Relaxed structures: P4/ncc Sr3SiO5(101) on R-3m BaGeF6(11-20)

1 cell of Sr3SiO5(101) on 3 of BaGeF6(11-20), with [010] along [0001]; the film is strained by +2.2% and −1.7% in the plane and +0.1% along its normal. The learned potential PET-MAD placed the film on the substrate, for up to three pairs of terminations. DFT then relaxed up to 6 Å on each side of the interface, with the rest of the substrate held and the rest of the film rigid, and the same atoms of each slab alone.

The interface (15 Ba, 90 F, 15 Ge, 70 O, 14 Si and 42 Sr atoms), relaxed in r2SCAN+rVV10:
246
Lattice="3.4507 6.157 0 -10.9857 6.157 0 0 0 51.2" pbc="T T F"
F -4.206 2.369 6.704
F 0.606 2.369 6.704
F -1.97 3.779 6.702
F -5.568 8.526 6.704
F -8.143 9.936 6.702
F -3.331 9.936 6.702
F -2.259 1.449 7.915
Ge -3.086 3.074 7.888
F -3.91 4.699 7.918
F 0.902 4.699 7.918
F -8.432 7.606 7.915
F -3.62 7.606 7.915
Ge -9.259 9.231 7.888
Ge -4.447 9.231 7.888
F -5.272 10.856 7.918
Ba -6.171 6.154 8.054
Ba -1.359 6.154 8.054
Ba -7.533 12.311 8.054
F -4.194 2.46 9.199
F 0.618 2.46 9.199
F -1.975 3.693 9.196
F -5.555 8.617 9.199
F -8.149 9.85 9.196
F -3.336 9.85 9.196
F -9.729 5.569 10.404
F -4.917 5.569 10.404
F -0.105 5.569 10.404
F -7.429 6.743 10.403
F -2.617 6.743 10.403
F 2.195 6.743 10.403
Ba -0.681 3.077 11.594
F -9.308 7.798 11.649
F -4.496 7.798 11.649
F 0.316 7.798 11.649
Ba -6.855 9.234 11.594
Ba -2.043 9.234 11.594
F -7.849 4.512 11.651
F -3.037 4.512 11.651
F 1.775 4.512 11.651
Ge -8.579 6.155 11.664
Ge -3.767 6.155 11.664
Ge 1.046 6.155 11.664
F -9.739 5.57 12.905
F -4.926 5.57 12.905
F -0.114 5.57 12.905
F -7.421 6.744 12.905
F -2.608 6.744 12.905
F 2.204 6.744 12.905
F -4.246 2.491 14.032
F 0.566 2.491 14.032
F -1.928 3.666 14.032
F -5.607 8.648 14.032
F -8.101 9.823 14.032
F -3.289 9.823 14.032
Ba 0 0 15.286
F -2.351 1.429 15.286
Ge -3.087 3.078 15.286
Ge 1.725 3.078 15.286
F -3.822 4.727 15.286
F 0.99 4.728 15.286
Ba -6.174 6.157 15.286
Ba -1.361 6.157 15.286
F -8.525 7.586 15.286
F -3.713 7.587 15.286
Ge -4.448 9.235 15.286
F -5.184 10.884 15.286
F -4.246 2.491 16.54
F 0.566 2.491 16.54
F -1.928 3.666 16.54
F -5.607 8.648 16.54
F -8.101 9.823 16.54
F -3.289 9.823 16.54
F -9.739 5.57 17.668
F -4.926 5.57 17.668
F -0.114 5.57 17.668
F -7.421 6.744 17.668
F -2.608 6.744 17.668
F 2.204 6.744 17.668
F -7.82 4.471 18.823
F -3.023 4.454 18.807
F 1.798 4.465 18.834
Ba -0.683 3.045 18.948
Ge -8.557 6.112 18.909
Ge -3.739 6.098 18.918
Ge 1.076 6.107 18.919
Ba -6.822 9.205 18.945
Ba -2.04 9.187 18.936
F -4.492 7.735 19.008
F 0.308 7.738 19.022
F -9.301 7.755 19.014
F -2.525 6.639 20.124
F -7.333 6.664 20.113
F 2.271 6.673 20.143
F -9.624 5.481 20.203
F -4.839 5.453 20.199
F -0.015 5.452 20.204
F -2.266 3.798 21.243
F -3.55 9.735 21.217
F -8.182 9.904 21.225
F -5.744 8.451 21.512
F -4.537 2.629 21.579
F 0.466 2.671 21.56
F -2.516 1.447 22.361
F -3.619 7.41 22.44
F -8.493 7.566 22.356
Ba -6.394 5.986 22.504
Ge -3.172 3.103 22.629
Ba -1.255 6.037 22.604
Ge -4.431 9.004 22.609
Ge -9.102 9.243 22.586
Ba -0.035 0.162 22.731
F -5.234 10.587 22.847
F 1.176 4.725 22.915
F -3.928 4.732 22.994
F -1.773 3.503 23.647
F -3.091 9.56 23.682
F -7.746 9.691 23.693
F -5.311 8.18 23.986
F -4.086 2.493 24.096
F 1.06 2.481 24.065
O -0.913 0.661 24.906
O -7.32 5.95 25.148
O -0.621 6.038 25.097
Sr -5.176 4.535 25.741
Sr 1.949 4.679 25.684
O -6.348 10.963 25.908
Sr -2.533 1.943 26.046
O -2.793 4.683 25.996
Si -8.201 5.002 26.177
Si -1.199 4.996 26.202
Sr -6.44 8.313 26.209
O -0.332 3.633 26.415
Sr -10.126 7.472 26.372
O -4.04 9.686 26.368
Sr -2.826 7.516 26.499
O -8.413 9.028 27.316
O -4.999 6.473 27.383
O -4.874 2.968 27.552
O -8.168 5.74 27.649
O -1.175 5.839 27.611
O 1.937 5.99 27.841
Sr -3.115 4.565 28.646
Sr -6.916 10.791 28.616
O -2.058 2.347 28.67
O -5.648 8.646 28.842
Sr 0.446 4.011 28.893
Si -4.994 7.145 28.892
Si -1.239 0.972 28.978
O 0.365 1.264 28.962
Sr -6.841 4.023 29.017
O -3.42 7.214 29.311
Sr -8.191 7.417 29.363
Sr -0.921 7.382 29.399
O -5.864 6.305 29.991
O -1.29 5.026 30.396
O 1.682 6.617 30.437
O -8.331 9.782 30.432
O -8.879 5.243 30.586
O -4.209 3.866 30.753
Sr -1.925 2.86 31.52
Sr -5.701 9.023 31.519
O -3.254 9.358 31.509
O 0.513 2.757 31.839
Sr -3.349 6.176 31.824
Si -5.122 3.125 31.891
O -1.169 7.732 31.944
Si -8.887 9.285 31.887
Sr -10.645 6.253 31.96
Sr -7.001 5.703 32.258
Sr 0.208 5.71 32.253
O -8.009 7.958 32.259
O 2.256 4.293 33.025
O -5.119 7.191 33.19
O -4.994 3.876 33.34
O -1.922 4.583 33.346
O -1.793 1.265 33.498
O -5.715 10.32 33.665
Sr 0.088 2.752 34.43
O -9.893 6.652 34.432
Sr -3.669 8.901 34.433
O -2.296 6.88 34.748
Sr -7.251 8.358 34.731
Si -9.01 5.329 34.803
Si -1.791 5.331 34.796
O -7.425 5.705 34.848
Sr -3.567 2.279 34.865
O -0.208 5.253 35.177
Sr -4.987 5.595 35.169
Sr 2.238 5.589 35.169
O -2.702 4.587 35.936
O -9.02 9.371 36.1
O -5.139 7.993 36.253
O -6.112 10.985 36.258
O -5.687 3.454 36.407
O -1.018 2.078 36.575
Sr -9.72 7.228 37.341
Sr -2.509 7.235 37.34
O -0.063 7.569 37.33
Sr -0.157 4.388 37.645
Si -1.931 1.336 37.712
O -7.282 7.126 37.66
Si -5.696 7.496 37.708
Sr -7.454 4.465 37.781
O 2.022 5.943 37.765
Sr -3.81 3.915 38.079
O -4.818 6.17 38.08
Sr -7.587 10.079 38.074
O -5.538 8.661 38.846
O -1.927 5.402 39.011
O -1.803 2.087 39.161
O 1.269 2.795 39.168
O -9.587 5.634 39.319
O -2.523 8.531 39.486
O -6.573 4.901 40.211
Sr -7.785 7.109 40.232
Sr -0.445 7.045 40.279
Sr -4.07 6.511 40.484
Si -5.789 3.538 40.624
Si 1.388 3.458 40.675
O -4.183 3.805 40.768
O 0.805 4.983 40.775
Sr -0.325 0.33 40.871
Sr -1.676 3.772 40.987
O -8.002 9.636 41.041
Sr -5.547 9.926 40.978
O 0.517 2.538 41.696
O -2.11 6.132 41.88
O -8.888 5.95 42.018
O -5.82 7.581 42.02
O -2.914 9.312 42.123
O -2.441 1.617 42.328
Sr -6.564 5.596 43.066
Sr -4.071 2.914 43.329
Sr 0.652 5.585 43.438
Si -2.493 5.782 43.445
O -7.593 12.101 43.54
O -4.136 5.636 43.607
Si -9.43 5.693 43.562
Sr -7.89 9.024 43.643
O -1.829 4.31 43.693
Sr -4.271 8.188 43.766
O -5.601 10.245 43.808
Sr -0.424 2.244 44.013
O -1.93 7.069 44.285
O -8.454 6.675 44.415
O 1.225 3.7 44.505

The strained slab of P4/ncc Sr3SiO5(101) alone (70 O, 14 Si and 42 Sr atoms), relaxed in r2SCAN+rVV10:
126
Lattice="3.4507 6.157 0 -10.9857 6.157 0 0 0 33.6" pbc="T T F"
O -0.977 0.901 7.092
O -0.876 6.5 7.234
O -7.44 6.133 7.301
Sr 2.067 4.908 7.602
Sr -5.263 4.724 7.816
O -2.805 4.677 7.822
O -6.399 10.944 7.892
Sr -2.636 2.086 7.985
O -4.065 9.662 7.981
O -0.203 3.895 8.093
Si -8.246 4.986 8.144
Si -1.233 5.16 8.081
Sr -10.049 7.54 8.161
Sr -6.421 8.313 8.237
Sr -2.806 7.565 8.527
O -8.382 9.013 9.273
O -4.985 6.502 9.404
O -4.959 3.085 9.57
O -1.288 5.736 9.633
O -8.153 5.491 9.708
O 1.838 5.87 9.904
O -2.066 2.311 10.588
Sr -3.136 4.543 10.642
Sr -6.946 10.782 10.611
O 0.342 1.209 10.832
Sr 0.399 3.982 10.758
O -5.609 8.669 10.807
Si -1.266 0.923 10.934
Si -4.981 7.165 10.915
Sr -6.823 4.006 11.112
Sr -8.232 7.377 11.314
O -3.415 7.216 11.351
Sr -0.911 7.314 11.391
O -5.878 6.345 12.001
O -1.29 5.016 12.393
O 1.685 6.62 12.436
O -8.328 9.785 12.431
O -8.876 5.246 12.585
O -4.206 3.869 12.753
Sr -1.923 2.863 13.519
Sr -5.698 9.026 13.518
O -3.252 9.361 13.508
O 0.516 2.76 13.838
Sr -3.346 6.179 13.823
Si -5.12 3.128 13.89
O -1.166 7.735 13.943
Si -8.884 9.288 13.886
Sr -10.643 6.256 13.959
Sr -6.998 5.706 14.257
Sr 0.211 5.713 14.252
O -8.007 7.961 14.258
O 2.259 4.296 15.024
O -5.116 7.194 15.189
O -4.991 3.879 15.339
O -1.919 4.586 15.345
O -1.79 1.268 15.497
O -5.712 10.323 15.664
Sr 0.091 2.755 16.429
O -9.89 6.655 16.431
Sr -3.666 8.904 16.432
O -2.293 6.883 16.747
Sr -7.249 8.361 16.73
Si -9.008 5.332 16.802
Si -1.788 5.334 16.795
O -7.423 5.708 16.847
Sr -3.564 2.282 16.864
O -0.205 5.256 17.176
Sr -4.984 5.598 17.168
Sr 2.24 5.592 17.168
O -2.699 4.59 17.935
O -9.017 9.374 18.099
O -5.137 7.996 18.252
O -6.109 10.988 18.257
O -5.685 3.457 18.407
O -1.015 2.081 18.574
Sr -9.717 7.231 19.34
Sr -2.506 7.238 19.34
O -0.06 7.572 19.329
Sr -0.154 4.391 19.644
Si -1.928 1.339 19.712
O -7.279 7.129 19.659
Si -5.693 7.499 19.707
Sr -7.451 4.468 19.78
O 2.025 5.946 19.764
Sr -3.807 3.918 20.078
O -4.815 6.173 20.079
Sr -7.584 10.082 20.073
O -5.535 8.664 20.845
O -1.924 5.405 21.01
O -1.8 2.09 21.16
O 1.272 2.798 21.167
O -9.585 5.637 21.318
O -2.52 8.534 21.485
O -6.57 4.904 22.21
Sr -7.782 7.112 22.231
Sr -0.442 7.048 22.278
Sr -4.067 6.514 22.483
Si -5.786 3.541 22.623
Si 1.391 3.461 22.674
O -4.18 3.808 22.767
O 0.808 4.986 22.774
Sr -0.322 0.333 22.87
Sr -1.673 3.775 22.986
O -7.999 9.639 23.04
Sr -5.544 9.929 22.977
O 0.52 2.541 23.695
O -2.107 6.135 23.878
O -8.885 5.953 24.017
O -5.817 7.584 24.019
O -2.911 9.314 24.122
O -2.438 1.62 24.326
Sr -6.561 5.599 25.066
Sr -4.068 2.917 25.328
Sr 0.655 5.588 25.437
Si -2.49 5.785 25.444
O -7.59 12.104 25.539
O -4.133 5.639 25.606
Si -9.428 5.696 25.561
Sr -7.887 9.027 25.642
O -1.826 4.313 25.692
Sr -4.268 8.191 25.765
O -5.598 10.248 25.807
Sr -0.421 2.247 26.012
O -1.927 7.072 26.284
O -8.451 6.678 26.414
O 1.227 3.703 26.504

The interface (15 Ba, 90 F, 15 Ge, 70 O, 14 Si and 42 Sr atoms), relaxed in r2SCAN+rVV10:
246
Lattice="3.4507 6.157 0 -10.9857 6.157 0 0 0 51.2" pbc="T T F"
F -4.206 2.369 6.614
F 0.606 2.369 6.614
F -1.97 3.779 6.612
F -5.568 8.526 6.614
F -8.143 9.936 6.612
F -3.331 9.936 6.612
F -2.259 1.449 7.825
Ge -3.086 3.074 7.798
F -3.91 4.699 7.828
F 0.902 4.699 7.828
F -8.432 7.606 7.825
F -3.62 7.606 7.825
Ge -9.259 9.231 7.798
Ge -4.447 9.231 7.798
F -5.272 10.856 7.828
Ba -6.171 6.154 7.964
Ba -1.359 6.154 7.964
Ba -7.533 12.311 7.964
F -4.194 2.46 9.109
F 0.618 2.46 9.109
F -1.975 3.693 9.106
F -5.555 8.617 9.109
F -8.149 9.85 9.106
F -3.336 9.85 9.106
F -9.729 5.569 10.314
F -4.917 5.569 10.314
F -0.105 5.569 10.314
F -7.429 6.743 10.313
F -2.617 6.743 10.313
F 2.195 6.743 10.313
Ba -0.681 3.077 11.504
Ba -6.855 9.234 11.504
Ba -2.043 9.234 11.504
F -7.849 4.512 11.561
F -3.037 4.512 11.561
F 1.775 4.512 11.561
Ge -8.579 6.155 11.574
Ge -3.767 6.155 11.574
Ge 1.046 6.155 11.574
F -9.308 7.798 11.559
F -4.496 7.798 11.559
F 0.316 7.798 11.559
F -9.739 5.57 12.815
F -4.926 5.57 12.815
F -0.114 5.57 12.815
F -7.421 6.744 12.815
F -2.608 6.744 12.815
F 2.204 6.744 12.815
F -4.246 2.491 13.942
F 0.566 2.491 13.942
F -1.928 3.666 13.942
F -5.607 8.648 13.942
F -8.101 9.823 13.942
F -3.289 9.823 13.942
Ba 0 0 15.196
F -2.351 1.429 15.196
Ge -3.087 3.078 15.196
Ge 1.725 3.078 15.196
F -3.822 4.727 15.196
F 0.99 4.728 15.196
Ba -6.174 6.157 15.196
Ba -1.361 6.157 15.196
F -8.525 7.586 15.196
F -3.713 7.587 15.196
Ge -4.448 9.235 15.196
F -5.184 10.884 15.196
F -4.246 2.491 16.45
F 0.566 2.491 16.45
F -1.928 3.666 16.45
F -5.607 8.648 16.45
F -8.101 9.823 16.45
F -3.289 9.823 16.45
F -9.739 5.57 17.578
F -4.926 5.57 17.578
F -0.114 5.57 17.578
F -7.421 6.744 17.578
F -2.608 6.744 17.578
F 2.204 6.744 17.578
F -7.837 4.455 18.718
F -3.016 4.466 18.749
F 1.811 4.472 18.742
Ge -8.553 6.099 18.83
Ge -3.737 6.11 18.829
Ge 1.068 6.113 18.817
Ba -6.857 9.184 18.845
Ba -0.649 3.047 18.857
F -9.312 7.735 18.919
F -4.501 7.744 18.925
F 0.319 7.752 18.923
Ba -2.045 9.208 18.859
F -7.351 6.644 20.045
F -2.531 6.675 20.041
F 2.286 6.674 20.023
F -9.66 5.45 20.103
F -4.829 5.465 20.118
F 0.007 5.473 20.111
F -2.001 3.733 21.139
F -3.599 9.995 21.146
F -8.379 9.692 21.179
F -5.883 8.802 21.424
F 0.411 2.261 21.503
F -4.338 2.671 21.47
F -3.861 7.63 22.208
F -2.325 1.404 22.275
Ba 3.213 5.962 22.401
F -8.438 7.386 22.412
Ge -2.927 3.082 22.504
Ge -4.531 9.271 22.494
Ba -6.051 6.058 22.552
Ba -1.371 6.298 22.584
Ge -9.255 8.976 22.587
F 0.932 4.403 22.801
F -3.634 4.726 22.806
F -5.317 10.881 22.869
F -1.579 3.529 23.619
F -3.173 9.688 23.567
F -7.91 9.534 23.657
F -5.459 8.63 23.932
F 0.886 2.018 24.009
F -3.75 2.503 23.994
O -2.267 6.833 24.694
O 2.289 5.97 24.958
O -5.292 6.052 25.038
Sr -2.952 4.762 25.539
Sr -6.519 10.734 25.583
O -0.186 4.752 25.793
O -7.629 4.998 25.836
Sr -3.91 8.151 25.892
Si 1.393 5.089 26.037
Si -6.018 5.083 26.116
Sr -0.496 2.137 26.156
O -5.283 3.642 26.297
Sr -0.653 7.52 26.29
Sr -7.703 7.614 26.409
O -8.793 9.85 26.39
O -6.011 9.042 27.18
O -2.445 3.048 27.337
O 1.344 6.035 27.388
O -2.763 6.341 27.514
O -5.943 5.83 27.578
O -9.991 6.214 27.601
Sr -7.991 4.652 28.509
Sr -0.721 4.721 28.468
O 0.275 2.462 28.565
Sr -4.437 4.15 28.844
O -3.244 8.723 28.755
Sr -8.151 10.314 28.833
Si -2.642 7.213 28.886
Si -9.835 7.274 28.856
O -8.247 7.632 28.913
O -1.044 7.272 29.212
Sr -2.05 1.362 29.264
Sr -5.797 7.501 29.281
O -3.496 6.497 30.075
O 1.085 5.136 30.233
O -10.397 6.724 30.303
O -5.973 9.889 30.299
O -6.522 5.35 30.453
O -1.852 3.974 30.62
Sr 0.432 2.967 31.387
O -4.348 3.308 31.376
Sr -3.343 9.131 31.386
Sr -0.991 6.284 31.691
O -8.116 9.022 31.706
O -2.262 1.682 31.811
Si -2.765 3.232 31.758
Sr -8.288 6.361 31.827
Si -6.53 9.392 31.754
Sr -4.644 5.811 32.125
Sr 2.565 5.818 32.12
O -5.652 8.066 32.126
O -6.372 10.557 32.892
O -2.761 7.298 33.057
O -2.637 3.983 33.207
O 0.435 4.691 33.213
O 0.564 1.373 33.365
O -6.808 4.27 33.532
Sr -4.762 2.852 34.3
O -7.535 6.759 34.299
Sr -8.54 9.016 34.297
O 0.061 6.987 34.614
Sr -4.894 8.466 34.598
Sr -1.209 2.386 34.732
Si -6.653 5.436 34.67
Si 0.566 5.438 34.663
O -5.068 5.812 34.715
O 2.149 5.36 35.044
Sr -9.841 5.697 35.036
Sr -2.63 5.703 35.036
O -0.345 4.695 35.803
O -6.663 9.478 35.967
O -7.205 4.936 36.125
O -2.782 8.1 36.12
O -3.33 3.561 36.275
O -9.646 8.342 36.441
O -1.156 1.52 37.197
Sr -7.362 7.336 37.208
Sr -0.152 7.342 37.207
Sr 2.2 4.495 37.512
O -4.924 7.233 37.527
Si 0.426 1.443 37.58
Sr -5.097 4.572 37.648
O -10.057 6.05 37.632
Si -3.338 7.603 37.575
Sr -1.452 4.022 37.946
O -2.461 6.277 37.947
Sr -5.229 10.186 37.941
O -3.181 8.769 38.713
O 0.43 5.51 38.878
O 0.555 2.194 39.028
O -7.359 9.059 39.035
O -7.23 5.741 39.186
O -3.617 2.482 39.353
Sr -1.586 1.073 40.054
O -4.259 5.008 40.09
Sr -5.38 7.182 40.117
O -7.766 11.359 40.421
Si -3.49 3.63 40.512
Si -7.195 9.841 40.468
Sr -8.973 6.631 40.553
Sr -1.699 6.711 40.599
O -1.891 3.927 40.712
Sr 0.593 3.884 40.825
O -5.595 9.847 40.761
Sr -6.586 3.913 40.889
O 0.506 6.156 41.725
O -7.959 9.14 41.752
O -4.226 3.098 41.865
O -6.716 6.192 41.929
O -3.779 7.802 42.045
O 0.013 1.702 42.116
Sr 2.895 5.766 42.935
Sr -5.511 9.005 43.131
Sr -4.21 5.606 43.204
O -9.069 5.827 43.233
Si 0.013 5.898 43.289
O -1.61 6.013 43.285
Si -7.411 5.864 43.391
Sr -1.86 3.131 43.453
O 0.56 4.351 43.574
O -6.917 4.335 43.717
Sr -9.232 8.348 43.668
O 0.852 6.983 44.144
Sr -1.789 8.537 44.055
O -6.987 7.174 44.28
O -3.684 3.92 44.596

The strained slab of P4/ncc Sr3SiO5(101) alone (70 O, 14 Si and 42 Sr atoms), relaxed in r2SCAN+rVV10:
126
Lattice="3.4507 6.157 0 -10.9857 6.157 0 0 0 33.6" pbc="T T F"
O -2.302 7.168 6.942
O 2.205 6.123 7.189
O -5.564 6.557 7.258
Sr -2.777 5.033 7.451
Sr -6.606 10.939 7.748
O -0.24 4.745 7.775
O -7.59 4.87 7.827
Sr -3.95 8.368 7.943
O -5.012 3.941 8.073
Si 1.345 5.042 8.067
Si -5.989 5.243 8.099
O -8.856 9.733 8.105
Sr -0.519 7.602 8.216
Sr -0.376 2.164 8.283
Sr -7.605 7.613 8.488
O -2.328 2.969 9.343
O -6.146 9.216 9.314
O 1.345 5.702 9.576
O -9.98 6.315 9.636
O -6.018 5.771 9.672
O -2.843 6.1 9.714
Sr -0.756 4.717 10.547
O -3.201 8.703 10.516
Sr -7.991 4.654 10.577
O 0.375 2.525 10.671
Sr -4.377 4.145 10.741
Si -2.625 7.214 10.882
Si -9.798 7.296 10.948
Sr -8.197 10.23 10.928
O -8.207 7.594 11.025
O -1.011 7.31 11.128
Sr -2.038 1.283 11.313
Sr -5.778 7.473 11.358
O -3.431 6.729 12.217
O 1.071 5.153 12.354
O -10.394 6.728 12.368
O -5.971 9.893 12.363
O -6.519 5.354 12.518
O -1.849 3.977 12.685
O -4.345 3.312 13.44
Sr 0.435 2.971 13.451
Sr -3.34 9.134 13.45
Si -2.762 3.236 13.823
Sr -0.988 6.287 13.755
O -8.113 9.025 13.77
Si -6.527 9.396 13.818
O -2.259 1.686 13.875
Sr -8.285 6.364 13.891
Sr -4.641 5.814 14.189
Sr 2.568 5.821 14.184
O -5.649 8.069 14.19
O -6.369 10.561 14.956
O -2.758 7.302 15.121
O -2.634 3.987 15.271
O 0.438 4.694 15.278
O 0.567 1.376 15.429
O -6.805 4.274 15.596
Sr -4.759 2.855 16.364
O -7.532 6.763 16.363
Sr -8.537 9.02 16.361
Si -6.65 5.44 16.734
Si 0.569 5.442 16.727
O 0.064 6.991 16.679
Sr -4.891 8.469 16.662
Sr -1.206 2.39 16.796
O -5.065 5.816 16.779
O 2.152 5.364 17.108
Sr -9.839 5.7 17.1
Sr -2.627 5.706 17.1
O -0.342 4.698 17.867
O -6.66 9.482 18.032
O -7.203 4.939 18.189
O -2.779 8.104 18.184
O -3.327 3.565 18.339
O -9.643 8.346 18.506
O -1.153 1.523 19.261
Sr -7.359 7.339 19.272
Sr -0.149 7.346 19.272
Si 0.429 1.447 19.644
Sr 2.203 4.499 19.576
O -4.921 7.237 19.591
Si -3.335 7.607 19.639
Sr -5.094 4.576 19.712
O -10.054 6.054 19.696
Sr -1.449 4.026 20.01
O -2.458 6.281 20.011
Sr -5.226 10.19 20.005
O -3.178 8.772 20.777
O 0.433 5.513 20.942
O 0.557 2.198 21.092
O -7.356 9.063 21.099
O -7.227 5.745 21.25
O -3.614 2.485 21.418
Sr -1.583 1.076 22.119
O -4.256 5.011 22.154
Sr -5.377 7.185 22.181
Si -7.192 9.845 22.532
O -7.763 11.363 22.485
Si -3.487 3.633 22.576
Sr -8.97 6.634 22.618
Sr -1.696 6.715 22.664
O -1.888 3.931 22.776
O -5.592 9.851 22.825
Sr 0.595 3.888 22.89
Sr -6.583 3.917 22.953
O 0.508 6.16 23.789
O -7.956 9.143 23.816
O -4.223 3.102 23.93
O -6.713 6.196 23.993
O -3.776 7.805 24.11
O 0.016 1.706 24.18
Sr 2.898 5.77 25
Sr -5.509 9.009 25.195
Sr -4.207 5.609 25.268
O -9.066 5.83 25.297
O -1.607 6.016 25.349
Si 0.016 5.901 25.353
Sr -1.857 3.134 25.518
Si -7.408 5.867 25.455
O 0.562 4.355 25.638
Sr -9.229 8.352 25.732
O -6.915 4.338 25.782
Sr -1.787 8.541 26.12
O 0.855 6.986 26.208
O -6.984 7.178 26.344
O -3.681 3.924 26.661
